Relaxed surfaces of V3Ni10Zn (C2/m)

Miller indices refer to the conventional cell with roughly a = 7.1 Å, b = 6.9 Å, c = 12.7 Å, beta = 98.1°. A slab's termination, or an adsorbate's site, needn't be the most stable one. Unless it was free, the lattice is the bulk crystal's, which may come from another functional.

A (001) slab (20 Ni, 6 V and 2 Zn atoms), relaxed in r2SCAN:
28
Lattice="4.9454 0 0 -0.0982 4.9444 0 0 0 25.4315" pbc="T T F"
Zn 3.669 1.251 7.17
Ni 1.196 1.25 7.471
Ni 1.148 3.722 7.486
Ni 3.621 3.723 7.471
Ni 2.512 0.07 9.13
Ni 4.827 2.431 9.13
V 2.361 2.534 9.167
V -0.065 4.912 9.167
Ni 1.197 1.251 10.932
Ni 1.148 3.723 10.923
Ni 3.621 3.723 10.932
Ni 3.67 1.251 10.954
V 2.461 0.017 12.716
Ni 4.936 0.009 12.716
Ni 2.404 2.492 12.716
V 4.879 2.484 12.716
Ni 1.197 1.25 14.499
Ni 3.67 1.25 14.477
Ni 1.148 3.723 14.509
Ni 3.621 3.723 14.499
Ni 2.513 0.07 16.302
Ni 4.827 2.431 16.302
V 2.361 2.533 16.264
V -0.065 4.911 16.265
Ni 1.148 3.723 17.946
Ni 1.198 1.251 17.961
Ni 3.62 3.722 17.961
Zn 3.67 1.25 18.262

A (11-2) slab (60 Ni, 18 V and 6 Zn atoms), relaxed in r2SCAN:
84
Lattice="4.9454 0 0 1.0792 15.2521 0 0 0 24.8215" pbc="T T F"
Zn 1.263 7.931 7.041
Ni 1.217 3.609 7.314
Ni 2.351 10.189 7.284
Ni 3.562 12.334 7.349
Ni 2.324 14.539 7.333
Ni 2.43 1.428 7.382
Ni 4.968 1.423 7.382
Ni 2.459 5.736 7.359
Ni 4.951 5.765 7.35
Ni 3.717 8.023 7.366
V 4.812 10.227 7.441
Ni 1.136 12.34 7.354
V 3.69 3.628 7.464
V 4.798 14.558 7.451
V 2.388 11.587 9.208
V 1.212 0.659 9.304
V 1.237 4.948 9.254
Zn 4.874 7.278 9.317
Ni 1.143 9.421 9.31
Ni 3.593 9.488 9.325
Ni 3.686 0.691 9.373
Ni 2.44 2.864 9.393
Ni 4.907 2.865 9.387
Ni 3.682 5.077 9.37
Ni 2.401 7.223 9.353
Ni 4.846 11.611 9.398
Ni 1.069 13.782 9.38
Ni 3.542 13.773 9.39
Ni 1.081 6.439 11.338
Ni 1.167 2.09 11.403
V 3.644 2.115 11.433
Ni 2.371 4.279 11.387
Ni 4.849 4.267 11.394
Ni 2.339 8.561 11.412
Ni 4.787 8.609 11.391
Zn 1.105 10.756 11.386
Ni 3.547 10.839 11.373
Ni 2.248 12.964 11.388
Ni 3.501 15.176 11.406
Ni 5.976 15.176 11.409
V 3.527 6.447 11.465
V 4.701 13.064 11.453
Ni 2.378 1.322 13.434
Ni 4.846 1.333 13.427
V 1.105 3.486 13.389
Ni 3.582 3.511 13.418
Ni 2.328 5.677 13.416
Ni 4.798 5.677 13.413
V 1.127 7.788 13.368
Ni 3.581 7.889 13.434
Ni 2.281 10.014 13.449
Zn 4.723 10.097 13.436
Ni 1.041 12.244 13.43
Ni 3.489 12.292 13.409
V 2.301 14.406 13.357
Ni 4.747 14.414 13.483
Ni 2.309 2.737 15.429
Ni 4.787 2.735 15.434
Ni 1.063 4.909 15.448
Ni 2.286 7.08 15.432
Ni 4.76 7.071 15.442
Ni 0.982 9.242 15.424
Ni 1.067 0.524 15.451
V 3.537 4.942 15.518
Ni 2.235 11.365 15.496
Ni 4.685 11.432 15.512
Ni 3.428 13.629 15.468
Zn 5.899 13.575 15.505
V 3.512 0.653 15.568
V 3.44 9.266 15.613
V 1.059 1.973 17.358
Ni 2.319 4.173 17.439
Ni 4.726 4.177 17.44
V 1.03 6.295 17.371
V 1.016 10.626 17.381
Ni 3.532 1.991 17.508
Ni 3.504 6.314 17.488
Ni 2.266 8.519 17.472
Ni 4.692 8.513 17.467
Ni 3.477 10.664 17.537
Ni 2.111 12.829 17.456
Ni 3.37 15.117 17.462
Ni 5.822 15.088 17.471
Zn 4.565 12.922 17.78

A (112) slab (60 Ni, 18 V and 6 Zn atoms), relaxed in r2SCAN:
84
Lattice="4.9454 0 0 1.472 16.7956 0 0 0 25.3475" pbc="T T F"
Ni 3.634 1.518 7.33
Ni 1.193 1.586 7.281
Ni 2.424 3.606 7.515
V 4.866 3.554 7.72
Ni 1.208 5.718 7.887
Ni 3.621 5.724 7.889
Ni 2.423 7.822 8.114
V 4.902 7.789 8.229
Ni 1.228 9.963 8.396
Ni 3.649 9.963 8.395
Ni 2.443 12.077 8.56
Zn 1.321 14.28 8.631
V 4.887 12.005 8.674
Zn 2.636 16.411 8.782
Ni 3.831 14.201 8.903
Ni 5.08 16.466 9.07
V 2.432 1.958 9.26
Ni 4.902 1.771 9.376
Ni 1.153 4.012 9.689
Ni 3.628 4.016 9.702
V 2.396 6.206 9.898
Ni 4.872 6.164 9.968
Ni 1.174 8.303 10.25
Ni 3.644 8.309 10.258
V 2.479 10.508 10.352
Ni 4.943 10.447 10.509
Ni 1.196 12.643 10.629
Ni 3.697 12.567 10.647
Ni 2.481 14.842 10.877
Ni 4.96 14.857 10.933
Ni 2.231 0.196 11.079
V 4.714 0.16 11.201
Ni 3.552 2.336 11.457
Ni 1.086 2.355 11.475
Ni 2.35 4.518 11.783
V 4.823 4.486 11.81
Ni 1.136 6.664 12.082
Ni 3.602 6.665 12.085
Ni 2.356 8.859 12.342
V 4.806 8.729 12.387
Zn 1.162 11.006 12.621
Ni 3.658 10.952 12.571
Zn 2.468 13.146 12.726
Ni 4.918 13.201 12.776
Ni 6.22 15.293 13.005
V 3.769 15.424 12.96
Ni 1.022 0.692 13.265
Ni 3.502 0.692 13.263
V 2.28 2.871 13.538
Ni 4.754 2.839 13.564
Ni 1.072 5.002 13.873
Ni 3.552 5.021 13.89
V 2.39 7.197 14.147
Ni 4.873 7.161 14.268
Ni 3.616 9.296 14.415
Ni 1.15 9.31 14.471
Ni 2.434 11.51 14.718
Ni 4.879 11.585 14.701
Ni 3.633 13.706 14.839
V 6.097 13.644 14.996
Ni 2.456 15.85 15.097
Ni 4.932 15.843 15.09
Ni 2.232 1.193 15.38
V 4.708 1.151 15.449
Ni 3.476 3.341 15.646
Ni 1.006 3.345 15.659
Ni 2.202 5.586 15.971
V 4.671 5.399 16.088
Ni 3.495 7.687 16.278
Ni 4.745 9.951 16.445
Zn 0.995 7.742 16.566
Zn 2.31 9.872 16.716
V 3.689 12.148 16.673
Ni 1.187 12.075 16.787
Ni 2.403 14.189 16.951
Ni 4.927 14.189 16.952
V 3.674 16.364 17.118
Ni 6.153 16.331 17.233
Ni 0.95 1.639 17.46
Ni 3.483 1.633 17.459
V 2.238 3.803 17.628
Ni 4.68 3.751 17.833
Ni 3.47 5.839 18.018
Ni 0.966 5.771 18.066

A (111) slab (60 Ni, 18 V and 6 Zn atoms), relaxed in r2SCAN:
84
Lattice="4.9454 0 0 1.3738 14.0137 0 0 0 27.5443" pbc="T T F"
Zn 4.976 2.704 7.254
Ni 2.523 2.547 7.448
Ni 1.06 0.444 7.583
V 3.526 0.431 7.732
Ni 1.234 12.356 7.964
Ni 3.652 12.364 7.961
Ni 2.418 10.183 8.234
V 4.893 10.188 8.361
Ni 1.194 8.08 8.591
Ni 3.608 8.073 8.593
Ni 2.387 5.914 8.822
V 4.867 5.898 8.976
Ni 1.185 3.768 9.141
Ni 3.654 3.823 9.13
Ni 2.326 1.461 9.512
Ni 4.769 1.55 9.472
V 2.484 13.401 9.701
Ni 4.947 13.385 9.877
Ni 1.165 11.23 10.16
Ni 3.636 11.242 10.166
V 2.387 9.116 10.379
Ni 4.86 9.095 10.46
Ni 1.137 6.95 10.779
Ni 3.618 6.953 10.784
V 2.418 4.894 10.947
Ni 4.866 4.773 11.078
Zn 1.11 2.617 11.337
Ni 3.556 2.687 11.374
Ni 2.282 0.419 11.739
Zn 4.728 0.5 11.752
Ni 2.345 12.337 12.025
V 4.796 12.226 12.097
Ni 1.127 10.147 12.365
Ni 3.593 10.145 12.364
Ni 2.344 8.01 12.672
V 4.82 7.992 12.708
Ni 3.551 5.843 12.964
Ni 1.081 5.859 12.972
Ni 2.252 3.71 13.24
V 4.706 3.703 13.362
Ni 1.044 1.557 13.621
Ni 3.492 1.606 13.634
Ni 3.612 13.307 13.91
Ni 6.06 13.356 13.923
V 2.398 11.21 14.183
Ni 4.852 11.203 14.305
Ni 1.077 9.054 14.572
Ni 3.552 9.07 14.58
V 2.283 6.921 14.837
Ni 4.759 6.903 14.872
Ni 1.031 4.766 15.179
Ni 3.511 4.768 15.18
V 2.308 2.687 15.447
Ni 4.759 2.576 15.519
Zn 1.002 0.399 15.792
Ni 3.448 0.481 15.805
Ni 3.548 12.226 16.17
Zn 5.994 12.296 16.207
Ni 2.238 10.14 16.466
V 4.686 10.019 16.598
Ni 1.021 7.963 16.766
Ni 3.485 7.96 16.76
Ni 2.244 5.818 17.084
V 4.717 5.797 17.165
Ni 0.993 3.683 17.384
Ni 3.468 3.671 17.378
Ni 2.157 1.528 17.667
V 4.619 1.512 17.843
Ni 4.778 13.452 18.032
Ni 2.334 13.363 18.073
Ni 3.45 11.09 18.414
Ni 5.919 11.145 18.403
V 2.237 9.015 18.568
Ni 4.717 8.999 18.723
Ni 0.965 6.833 18.953
Ni 3.496 6.84 18.951
V 2.21 4.725 19.183
Ni 4.686 4.73 19.31
Ni 3.452 2.549 19.584
Ni 0.924 2.557 19.58
V 2.204 0.468 19.812
Ni 4.669 0.456 19.961
Ni 4.581 12.366 20.096
Zn 2.128 12.209 20.29
